Relaxed structures: Ibam SiSe2(110) on Cmcm AgCuS(010)

4 cells of SiSe2(110) on 4 of AgCuS(010), with [001] along [20-1]; the film is strained by +0.1% and −4.1% in the plane and +0.7% along its normal. The learned potential PET-MAD placed the film on the substrate, for up to three pairs of terminations. DFT then relaxed up to 6 Å on each side of the interface, with the rest of the substrate held and the rest of the film rigid, and the same atoms of each slab alone.

The strained slab of Ibam SiSe2(110) alone (64 Se and 32 Si atoms), relaxed in r2SCAN+rVV10:
96
Lattice="7.8679 8.1124 0 -7.8679 8.1124 0 0 0 32" pbc="T T F"
Se 0.094 4.244 6.593
Se -5.809 6.271 6.592
Se 4.023 8.296 6.593
Se -1.874 10.325 6.591
Se -3.339 3.645 7.898
Se 0.594 7.7 7.908
Se -5.305 9.729 7.903
Se -1.374 13.783 7.9
Si -1.12 3.449 8.333
Si 0.832 5.483 8.341
Si -5.069 7.512 8.338
Si 2.814 7.505 8.339
Si -3.085 9.532 8.335
Si 4.766 9.541 8.335
Si -1.134 11.567 8.336
Si 0.846 13.589 8.334
Se -0.876 1.226 8.735
Se 3.058 5.283 8.747
Se -2.844 7.309 8.742
Se 1.092 11.367 8.738
Se -0.385 4.691 10.088
Se -6.285 6.721 10.086
Se 3.554 8.753 10.087
Se -2.348 10.778 10.086
Se -3.737 3.996 11.686
Se 0.197 8.052 11.686
Se -5.704 10.08 11.686
Se -1.77 14.136 11.686
Se -1.269 1.362 12.967
Se 2.665 5.418 12.967
Se -3.236 7.446 12.967
Se 0.698 11.503 12.967
Si 0.942 1.189 13.435
Si 2.904 3.213 13.436
Si -2.997 5.241 13.436
Si 4.876 5.245 13.435
Si -1.025 7.274 13.435
Si 6.838 7.269 13.436
Si 0.937 9.298 13.436
Si 2.909 11.33 13.435
Se -0.786 5.069 13.906
Se -6.687 7.097 13.906
Se 3.148 9.125 13.906
Se -2.753 11.153 13.906
Se 1.686 2.432 15.185
Se -4.215 4.46 15.185
Se 5.62 6.488 15.185
Se -0.281 8.517 15.185
Se -1.536 1.727 16.819
Se 2.398 5.783 16.819
Se -3.503 7.811 16.819
Se 0.431 11.867 16.819
Se -1.035 5.178 18.1
Se -6.936 7.206 18.1
Se 2.899 9.234 18.1
Se -3.002 11.262 18.1
Si -0.796 2.972 18.568
Si 1.175 5.005 18.567
Si -4.725 7.033 18.567
Si 3.138 7.029 18.568
Si -2.763 9.057 18.568
Si 5.109 9.061 18.567
Si -0.791 11.089 18.567
Si 1.171 13.113 18.568
Se 1.414 2.8 19.039
Se -4.487 4.828 19.039
Se 5.348 6.856 19.039
Se -0.553 8.885 19.039
Se -2.015 2.191 20.317
Se 1.919 6.248 20.317
Se -3.982 8.276 20.317
Se -0.048 12.332 20.317
Se -1.438 5.564 21.926
Se -7.339 7.593 21.926
Se 2.495 9.621 21.926
Se -3.405 11.649 21.926
Se 1.023 2.946 23.27
Se 4.957 7.003 23.27
Se -0.944 9.031 23.27
Se 2.99 13.087 23.27
Si -2.655 4.773 23.67
Si -0.699 6.811 23.672
Si -6.6 8.839 23.672
Si 1.279 8.829 23.67
Si -4.622 10.857 23.67
Si 3.235 10.867 23.672
Si -2.666 12.895 23.672
Si -0.688 14.914 23.67
Se -2.412 2.558 24.095
Se 1.522 6.614 24.095
Se -4.379 8.643 24.095
Se -0.445 12.699 24.095
Se -1.912 6.016 25.414
Se 2.022 10.072 25.414
Se -3.879 12.1 25.414
Se 0.055 16.156 25.414
